Relaxed structures: amorphous Ge36Te35Se29

A learned potential made each cell by melting and quenching, and DFT then relaxed it at 0 K.

A cell of the glass, with its volume free (36 Ge, 29 Se and 35 Te atoms), relaxed in r2SCAN+rVV10:
100
Lattice="14.6597 0 0 0 14.6597 0 0 0 14.6597" pbc="T T T"
Ge 12.299 6.785 0.099
Se 4.432 11.398 0.679
Ge 4.182 5.418 0.798
Te 10.795 12.992 0.858
Se 2.767 14.638 0.898
Te 3.094 7.761 1.23
Se 6.992 8.943 1.327
Ge 9.403 9.677 1.333
Ge 8.181 13.02 1.447
Se 9.984 2.249 1.573
Te 13.746 8.654 1.642
Te 2.511 3.591 1.758
Ge 0.759 6.193 1.91
Te 6.667 4.861 2.063
Te 5.951 2.163 2.315
Ge 8.265 0.795 2.492
Se 9.868 7.653 2.706
Te 12.945 4.526 2.947
Se 0.137 11.636 2.855
Se 14.56 0.969 3.003
Ge 11.967 8.285 3.532
Te 8.623 11.312 3.555
Ge 14.164 13.489 4.055
Te 5.475 6.07 4.314
Se 11.822 13.871 4.329
Te 4.183 14.348 4.335
Ge 13.922 2.703 4.544
Te 3.226 10.24 4.613
Se 9.423 4.876 4.741
Ge 13.143 6.492 4.704
Se 0.699 7.393 4.829
Te 8.489 0.693 5.124
Ge 10.606 11.986 5.148
Ge 0.354 10.262 5.242
Te 11.999 9.834 5.663
Ge 2.887 12.61 5.779
Ge 6.034 0.665 5.935
Te 11.736 2.076 5.946
Te 1.238 3.479 5.994
Ge 7.465 5.575 5.952
Se 6.43 11.28 6.068
Se 4.959 2.77 6.177
Se 0.53 13.114 6.205
Ge 10.777 4.532 6.688
Se 3.785 6.794 6.937
Se 7.915 7.721 6.934
Se 12.577 6.064 6.96
Ge 3.392 9.093 7.035
Ge 1.221 6.642 7.268
Te 6.739 3.757 7.713
Te 10.115 12.658 7.65
Ge 13.072 0.509 7.778
Ge 7.507 12.461 7.835
Ge 4.953 10.777 7.883
Ge 0.355 2.149 8.107
Se 3.312 12.511 8.089
Te 1.143 9.293 8.227
Se 6.432 14.574 8.155
Se 2.478 1.13 8.702
Te 9.665 4.639 9.105
Ge 8.16 6.839 9.106
Te 11.774 1.875 9.721
Te 6.523 11.131 9.901
Te 2.266 4.867 10.031
Te 12.493 10.761 9.975
Te 14.241 3.755 10.059
Se 6.137 6.204 10.215
Se 0 13.971 10.303
Ge 3.061 2.452 10.537
Se 8.905 8.475 10.669
Se 14.18 7.334 10.751
Te 5.545 2.049 10.93
Ge 11.645 6.914 11.003
Te 10.957 12.664 11.297
Ge 12.627 0.029 11.374
Ge 13.633 9.352 11.842
Ge 7.005 7.633 11.896
Se 3.46 13.164 11.861
Ge 7.181 13.785 11.926
Te 9.294 0.826 12.292
Ge 1.307 14.081 12.284
Se 5.137 8.993 12.481
Se 1.652 1.894 12.596
Te 8.767 4.475 12.56
Te 11.535 4.643 12.64
Te 3.947 5.181 12.89
Se 11.691 8.582 13.075
Te 8.227 11.469 13.142
Te 1.014 10.263 13.214
Ge 2.091 7.248 13.306
Ge 5.769 2.468 13.611
Te 13.073 1.19 13.724
Se 7.951 6.569 13.83
Te 14.656 5.592 13.99
Te 14.556 12.705 14.029
Ge 4.172 13.399 14.142
Se 6.257 14.61 14.131
Ge 6.205 10.277 14.189
Ge 3.37 2.033 14.439
Ge 10.633 0.668 14.554

A cell of the glass, with its volume free (36 Ge, 29 Se and 35 Te atoms), relaxed in r2SCAN+rVV10:
100
Lattice="14.8014 0 0 0 14.8014 0 0 0 14.8014" pbc="T T T"
Ge 5.19 7.408 0.069
Ge 10.568 10.739 0.092
Se 9.881 8.443 0.242
Ge 7.111 14.619 0.376
Te 12.852 1.726 0.487
Ge 0.135 3.212 0.608
Se 9.134 1.065 0.694
Te 6.517 10.647 1.266
Te 2.198 1.781 1.412
Se 14.784 5.403 1.521
Se 2.581 12.39 1.468
Te 5.211 4.134 1.839
Se 10.15 12.205 1.914
Te 0.525 8.809 2.073
Ge 4.756 12.345 2.335
Se 8.239 6.368 2.499
Ge 5.809 6.826 2.522
Te 5.872 14.673 2.652
Ge 13.708 0.799 2.928
Te 2.881 7.811 3.023
Te 13.838 12.526 2.994
Se 11.414 4.701 3.159
Te 2.957 3.484 3.467
Ge 13.739 4.792 3.55
Te 11.669 8.875 3.709
Ge 11.566 11.446 3.697
Te 11.157 0.568 3.914
Ge 5.617 9.279 3.892
Te 8.227 9.876 4.23
Se 14.647 2.814 4.343
Ge 14.194 8.942 4.367
Se 4.463 11.533 4.602
Ge 10.766 2.99 4.716
Se 8.346 3.236 4.663
Ge 8.141 5.639 4.746
Ge 2.315 6.049 5.075
Te 2.028 14.385 5.213
Ge 6.678 12.548 5.418
Ge 0.012 12.721 5.42
Te 14.445 6.536 5.504
Se 5.942 5.703 5.7
Te 10.672 12.383 6.004
Ge 5.398 8.018 6.096
Se 9.728 6.504 6.309
Te 0.586 10.321 6.266
Ge 8.973 8.774 6.417
Se 5.379 14.283 6.848
Se 11.266 3.472 6.956
Te 3.098 7.548 7.235
Se 13.627 13.889 7.17
Se 9.3 0.63 7.314
Ge 0.84 0.371 7.384
Se 4.362 2.84 7.375
Te 10.982 10.072 7.443
Ge 8.829 3.033 7.51
Ge 2.569 4.502 7.535
Te 0.044 2.882 7.561
Ge 6.347 11.359 7.671
Te 6.961 8.76 8.166
Ge 7.301 14.593 8.186
Te 3.962 11.461 8.889
Se 7.992 12.485 9.046
Te 2.366 14.721 9.408
Ge 5.486 2.96 9.462
Te 6.534 5.382 9.593
Se 6.676 1.033 10.14
Ge 0.387 3.315 10.131
Se 9.968 3.446 10.223
Te 3.756 9.071 10.239
Te 2.614 4.879 10.348
Se 13.472 4.952 10.303
Ge 0.312 11.996 10.389
Te 12.905 10.315 10.485
Te 9.762 7.479 10.848
Ge 0.604 0.944 11.012
Ge 8.567 5.165 11.211
Te 13.375 14.074 11.188
Se 3.955 2.946 11.301
Te 10.154 1.605 11.967
Te 5.764 12.101 12.072
Ge 4.936 9.626 12.503
Ge 13.849 5.553 12.604
Ge 13.006 9.161 12.741
Te 0.347 7.741 13.019
Se 6.626 8.035 13.018
Te 1.233 11.462 12.956
Ge 11.069 7.635 13.118
Se 0.678 3.915 13.182
Se 9.379 11.87 13.16
Te 1.812 0.624 13.301
Se 6.05 1.312 13.632
Ge 8.266 2.234 13.607
Te 8.104 4.81 13.746
Se 11.756 5.431 13.73
Ge 14.428 13.685 13.789
Ge 3.285 13.015 13.881
Ge 7.268 12.305 14.204
Se 3.52 9.093 14.343
Te 3.833 5.186 14.491
Se 12.909 10.797 14.505

A cell of the glass, with its volume free (36 Ge, 29 Se and 35 Te atoms), relaxed in r2SCAN+rVV10:
100
Lattice="14.562 0 0 0 14.562 0 0 0 14.562" pbc="T T T"
Ge 7.441 1.774 0.265
Te 7.718 12.072 0.491
Ge 13.745 2.651 0.684
Te 6.236 4.022 0.957
Ge 12.782 6.271 1.011
Te 8.53 5.52 1.146
Te 10.97 8.163 1.115
Ge 6.471 8.266 1.208
Ge 1.957 0.374 1.359
Se 11.941 4.047 1.428
Te 4.666 10.325 1.421
Se 2.37 12.666 1.628
Se 3.863 1.8 1.908
Te 3.793 6.523 1.963
Ge 2.293 8.885 1.974
Te 10.875 11.66 1.971
Ge 1.474 5.304 2.197
Ge 8.08 0.503 2.38
Se 14.444 7.056 2.55
Te 14.317 0.967 2.612
Te 10.659 14.385 2.551
Ge 9.947 8.036 3.512
Te 7.674 9.449 3.464
Te 6.348 13.449 3.517
Se 14.551 10.398 3.551
Se 8.588 2.361 3.807
Te 9.208 5.596 3.92
Ge 1.334 12.535 3.936
Ge 3.384 2.767 4.036
Ge 12.337 10.958 4.063
Se 1.382 4.077 4.231
Se 3.127 10.712 4.637
Ge 3.853 6.528 4.757
Te 5.29 4.267 4.868
Ge 9.601 12.965 5.033
Se 11.519 8.882 5.105
Te 6.146 8.067 5.353
Te 12.123 2.737 5.481
Te 12.886 5.375 5.551
Ge 5.693 0.254 5.677
Se 12.1 12.76 5.655
Te 3.149 0.857 5.79
Ge 7.774 1.627 5.925
Ge 5.367 10.77 6.086
Se 0.837 8.182 6.794
Ge 2.092 10.187 6.759
Te 8.539 10.877 6.757
Se 9.406 0.158 6.937
Se 7.959 3.748 6.988
Te 14.029 1.388 7.069
Te 0.857 12.389 7.284
Te 9.498 6.835 7.611
Se 5.696 13.488 7.629
Ge 12.994 11.322 7.762
Se 2.048 4.372 7.934
Ge 11.847 4.865 7.939
Ge 2.778 7.04 7.92
Se 4.069 9.92 8.056
Ge 14.219 3.701 8.435
Ge 9.964 9.342 8.375
Ge 8.037 13.084 8.441
Te 5.837 6.633 8.883
Ge 8.524 3.49 9.271
Se 12.995 6.455 9.641
Te 12.118 13.185 9.638
Ge 8.212 5.938 9.75
Ge 12.026 8.635 9.791
Te 10.819 2.412 9.883
Te 3.226 0.942 10.08
Te 0.718 14.336 10.078
Ge 2.39 3.417 10.164
Se 8.57 9.727 10.277
Se 7.096 1.978 10.415
Te 2.078 7.617 10.432
Se 13.984 9.839 10.391
Se 0.114 3.397 10.846
Te 5.875 11.953 10.936
Ge 4.351 6.655 11.066
Ge 9.103 1.38 11.574
Ge 10.353 8.858 11.575
Ge 12.79 11.567 11.573
Ge 12.146 5.093 11.705
Te 4.115 4.229 11.941
Se 9.356 13.62 11.88
Te 9.52 6.359 12.1
Te 3.433 11.903 12.113
Ge 0.08 0.061 12.637
Te 5.797 8.15 12.627
Ge 7.182 13.214 12.781
Se 11.113 10.596 13.008
Te 13.337 6.989 13.149
Se 14.206 12.354 13.321
Se 12.813 1.445 13.389
Se 5.912 0.566 13.454
Ge 3.9 9.769 13.522
Se 2.138 0.77 13.564
Se 9.392 2.508 13.655
Te 1.602 8.758 13.929
Te 1.229 4.063 14.521
Se 8.168 9.659 14.459

A cell of the glass, with its volume free (36 Ge, 29 Se and 35 Te atoms), relaxed in r2SCAN+rVV10:
100
Lattice="14.6276 0 0 0 14.6276 0 0 0 14.6276" pbc="T T T"
Se 2.565 9.337 0.047
Ge 4.38 1.503 0.111
Se 11.81 9.721 0.58
Se 8.8 12.023 0.578
Te 11.927 0.054 0.683
Ge 1.984 2.114 0.775
Te 5.573 3.643 1.131
Ge 4.429 8.546 1.27
Te 8.544 2.74 1.439
Se 0.095 7.272 1.428
Te 13.125 3.272 1.489
Te 5.322 14.164 1.609
Se 2.425 4.318 1.704
Se 14.319 11.667 1.672
Se 10.704 6.314 1.786
Ge 1.773 12.908 1.882
Ge 12.482 7.878 1.978
Ge 0.214 5.03 2.255
Se 6.369 9.508 2.313
Te 1.191 0.647 2.814
Te 10.307 0.752 2.866
Se 3.275 11.474 3.037
Ge 8.628 13.148 3.002
Se 3.607 7.297 3.132
Se 7.227 5.866 3.229
Ge 4.679 2.091 3.316
Ge 5.843 7.736 3.835
Ge 1.203 10.357 3.852
Te 10.876 11.858 3.886
Te 7.219 1.943 4.382
Te 12.542 8.77 4.473
Se 0.472 5.153 4.668
Te 11.029 4.356 4.904
Ge 6.626 4.387 5.023
Te 0.338 12.675 5.135
Te 4.028 4.115 5.165
Te 8.868 8.451 5.532
Ge 13.955 2.471 5.551
Ge 14.422 7.259 5.619
Se 4.197 14.538 5.586
Ge 9.298 11.002 5.761
Te 7.106 12.377 5.768
Te 2.154 8.717 5.99
Te 6.181 8.48 6.269
Te 11.986 0.631 6.428
Ge 9.866 2.531 6.614
Ge 2.142 13.895 6.582
Ge 12.758 4.293 6.881
Te 8.109 5.15 7.032
Ge 12.768 12.084 6.977
Ge 8.201 14.54 7.003
Ge 4.135 1.981 7.087
Te 1.305 1.61 7.408
Se 13.564 6.428 7.673
Se 13.495 9.839 7.814
Se 10.371 10.961 7.939
Ge 1.188 10.087 8.056
Se 4.657 11.425 8.101
Ge 2.45 12.25 8.467
Se 6.471 0.422 8.709
Te 3.825 5.345 8.679
Ge 9.137 12.893 8.675
Te 11.057 3.784 8.873
Ge 12.66 0.378 8.956
Ge 6.417 5.689 8.985
Se 13.862 13.012 9.081
Ge 5.838 12.928 9.551
Te 1.38 8.32 9.946
Se 7.154 7.708 9.976
Te 13.454 2.618 10.121
Se 10.555 14.327 10.222
Se 7.775 11.753 10.258
Te 7.487 3.868 10.561
Ge 9.114 6.401 10.845
Te 3.969 8.915 10.758
Se 2.188 12.973 10.758
Te 1.854 2.322 11.141
Ge 3.251 4.544 11.135
Te 10.857 10.238 11.445
Ge 4.438 13.161 11.539
Ge 11.32 12.735 11.971
Te 4.999 1.02 12.209
Te 5.574 4.44 12.433
Se 0.14 10.075 12.526
Se 1.945 5.942 12.601
Te 13.54 13.935 12.63
Te 12.716 6.541 12.677
Se 8.074 0.196 13.015
Ge 3.407 7.782 13.023
Se 8.76 7.245 13.119
Ge 12.61 9.119 13.056
Te 5.505 11.324 13.069
Te 9.833 3.433 13.669
Te 0.049 2.743 13.754
Ge 10.004 13.656 13.853
Ge 10.526 5.96 14.036
Ge 0.106 12.008 13.962
Se 5.379 7.207 14.194
Se 2.216 13.117 14.181
Ge 6.849 13.198 14.286

A cell of the glass, with its volume free (36 Ge, 29 Se and 35 Te atoms), relaxed in r2SCAN+rVV10:
100
Lattice="14.6248 0 0 0 14.6248 0 0 0 14.6248" pbc="T T T"
Ge 14.449 8.401 0.426
Te 11.086 1.7 0.55
Ge 14.327 11.943 0.506
Se 6.373 14.061 0.739
Ge 7.713 8.56 0.857
Ge 1.726 5.172 1.125
Ge 5.74 11.821 1.167
Te 10.809 12.543 1.513
Te 9.006 6.45 1.792
Se 14.551 3.741 1.866
Te 0.178 14.074 1.946
Se 3.834 4.517 2.019
Se 1.197 7.281 2.035
Se 13.81 10.127 1.959
Ge 12.77 5.397 2.115
Se 4.602 8.144 2.058
Se 3.619 12.04 2.243
Ge 12.242 14.614 2.226
Te 10.74 3.72 2.361
Se 7.358 10.559 2.383
Se 7.179 3.3 2.685
Ge 3.832 9.963 3.347
Ge 7.04 5.63 3.571
Te 10.068 9.324 3.587
Te 8.684 13.13 3.971
Te 5.06 0.08 4.094
Se 1.896 1.923 4.169
Ge 3.159 3.961 4.232
Te 13.151 6.694 4.426
Te 11.968 1.293 4.501
Ge 6.358 2.242 4.629
Se 1.794 9.735 4.61
Ge 14.575 3.583 4.839
Se 12.532 11.946 4.884
Ge 10.708 7.351 5.126
Se 5.404 10.054 5.129
Se 1.632 5.437 5.184
Te 9.295 5.145 5.301
Ge 10.171 11.299 5.367
Se 4.965 3.834 5.759
Ge 3.336 0.829 6.091
Te 1.673 13.29 6.051
Ge 12.489 13.963 6.101
Se 8.172 2.084 6.234
Ge 8.513 14.331 6.268
Ge 3.393 9.686 6.362
Te 0.614 2.368 7.496
Se 3.654 7.573 7.46
Se 10.637 7.854 7.499
Se 13.402 10.296 7.521
Te 6.46 13.327 7.464
Ge 14.499 14.439 7.49
Se 11.631 3.576 7.649
Ge 9.039 6.053 7.814
Se 6.696 6.173 7.885
Te 10.578 13.909 7.904
Ge 11.012 10.863 7.978
Ge 5.725 8.989 8.36
Te 3.837 11.277 8.405
Te 0.303 6.525 8.524
Ge 13.37 3.081 9.148
Ge 10.187 4.494 9.314
Ge 14.402 9.123 9.314
Se 6.787 2.459 9.814
Se 3.803 5.039 9.838
Ge 2.807 7.362 9.918
Ge 7.487 13.849 9.91
Te 13.918 13.771 10.044
Ge 5.85 6.074 10.171
Te 1.85 10.584 10.227
Te 7.874 11.12 10.201
Se 14.132 4.981 10.487
Te 2.669 1.969 10.592
Se 5.298 8.389 10.727
Te 10.739 10.614 10.679
Ge 12.852 1.375 10.849
Ge 8.991 2.823 10.756
Se 9.03 7.36 10.899
Te 11.352 6.136 10.967
Te 5.033 13.648 10.993
Se 10.48 0.939 11.24
Ge 5.145 1.56 11.419
Te 13.298 9.189 11.657
Ge 7.487 5.926 12.01
Ge 7.765 11.176 12.834
Ge 1.751 2.795 12.868
Ge 1.141 9.105 13.013
Te 13.772 2.456 13.063
Te 8.616 3.87 13.112
Se 2.058 5.183 13.391
Te 5.198 10.787 13.43
Te 8.16 13.695 13.532
Se 1.513 11.44 13.703
Te 12.215 12.604 13.743
Te 5.357 2.554 13.827
Te 9.52 9.563 13.844
Te 6.088 6.684 14.166
Ge 3.934 8.405 14.298
Te 12.478 6.741 14.538
Te 3.013 1.281 14.569

A cell of the glass, with its volume free (36 Ge, 29 Se and 35 Te atoms), relaxed in r2SCAN+rVV10:
100
Lattice="14.7989 0 0 0 14.7989 0 0 0 14.7989" pbc="T T T"
Se 5.421 0.349 0.076
Te 0.448 8.512 0.076
Te 14.52 4.293 0.15
Se 5.449 7.075 0.239
Ge 8.789 2.567 0.644
Te 3.386 11.946 0.79
Te 14.108 12.058 0.805
Se 9.55 13.783 0.88
Ge 10.021 8.043 1.01
Se 11.712 6.373 1.179
Te 2.041 5.095 1.407
Ge 7.137 5.809 1.388
Te 11.24 2.715 1.518
Te 6.78 11.135 1.468
Te 11.262 10.062 1.965
Te 11.803 0.019 2.072
Ge 9.299 11.762 2.206
Se 8.4 7.39 2.646
Se 5.923 4.247 2.738
Ge 2.591 13.301 2.842
Ge 7.679 2.593 2.884
Se 3.475 0.7 3.017
Te 14.765 13.382 3.128
Te 3.671 7.391 3.435
Te 14.38 2.369 3.547
Te 0.271 9.902 3.535
Se 7.206 0.417 3.726
Ge 1.084 4.455 3.743
Te 9.659 3.46 4.325
Ge 1.837 1.512 4.531
Ge 1.347 7.864 4.519
Se 9.157 12.222 4.507
Ge 11.556 13.026 4.467
Se 14.562 6.139 4.749
Se 3.636 12.141 4.744
Se 2.822 3.584 5.146
Ge 4.42 8.096 5.839
Ge 1.362 11.111 5.793
Te 11.477 0.489 5.885
Te 6.247 9.941 5.854
Ge 7.231 0.803 6.112
Ge 11.129 9.305 6.132
Te 8.993 6.638 6.239
Se 1.142 14.773 6.226
Te 12.874 11.369 6.442
Te 7.99 3.229 6.621
Ge 3.264 13.713 6.64
Te 5.261 5.839 6.74
Se 2.162 8.773 6.671
Te 4.741 1.041 6.931
Se 12.127 4.314 7.272
Ge 7.889 8.706 7.458
Te 8.012 13.678 7.702
Se 9.538 10.422 7.811
Ge 10.869 6.186 7.963
Se 12.325 8.105 8.106
Ge 10.531 14.339 8.065
Se 0.467 6.056 8.424
Te 3.02 11.842 8.416
Ge 12.179 12.566 8.684
Se 3.087 3.46 8.81
Se 14.209 13.735 9.052
Ge 13.57 4.595 9.173
Ge 5.658 6.455 9.259
Ge 0.389 11.535 9.549
Se 7.054 8.382 9.629
Se 14.395 2.441 9.786
Ge 10.647 9.194 9.831
Te 10.198 1.382 9.882
Ge 2.196 5.391 9.949
Se 3.601 7.395 9.899
Se 9.946 5.766 10.105
Te 6.594 4.344 10.412
Se 12.014 11.101 10.539
Se 1.927 0.247 10.664
Ge 3.42 2.053 10.696
Te 5.709 0.722 10.781
Ge 12.111 5.435 11.038
Ge 12.496 1.72 11.076
Ge 3.572 13.332 11.345
Te 6.978 12.059 12.134
Ge 1.076 5.157 12.171
Se 12.847 7.386 12.204
Te 1.194 11.828 12.207
Te 5.159 10.062 12.634
Te 12.422 14.415 12.603
Te 11.849 3.584 12.798
Te 2.14 7.598 12.817
Te 3.129 3.429 12.915
Ge 5.702 4.475 12.994
Ge 6.257 1.891 13.074
Se 8.595 1.284 13.425
Te 9.018 8.457 13.445
Ge 14.706 13.684 13.599
Ge 3.419 14.035 13.875
Ge 13.491 6.698 14.423
Se 8.523 4.77 14.544
Ge 6.693 9.037 14.458
Ge 7.276 13.292 14.511
Te 1.36 0.678 14.719
